Relaxed surfaces of SbTe3Sc4 (Pm-3m)

Miller indices refer to the conventional cell with roughly a = 5.8 Å. A slab's termination, or an adsorbate's site, needn't be the most stable one. Unless it was free, the lattice is the bulk crystal's, which may come from another functional.

A (100) slab (3 Sb, 12 Sc and 9 Te atoms), relaxed in r2SCAN+rVV10 with the first 8 atoms held:
24
Lattice="5.8556 0 0 0 5.8556 0 0 0 29.539" pbc="T T F"
Sb 0 0 13.306
Sc 2.928 0 13.306
Sc 0 2.928 13.306
Te 2.928 2.928 13.306
Sc 0 0 16.233
Te 2.928 0 16.233
Te 0 2.928 16.233
Sc 2.928 2.928 16.233
Te 2.928 2.928 7.237
Sb 0 0 7.282
Sc 2.928 0 7.663
Sc 0 2.928 7.663
Sc 2.928 2.928 10.237
Sc 0 0 10.3
Te 2.928 0 10.451
Te 0 2.928 10.451
Sb 0 0 19.073
Te 2.928 2.928 19.056
Sc 2.928 0 19.362
Sc 0 2.928 19.362
Sc 0 0 21.829
Sc 2.928 2.928 21.818
Te 2.928 0 22.385
Te 0 2.928 22.385
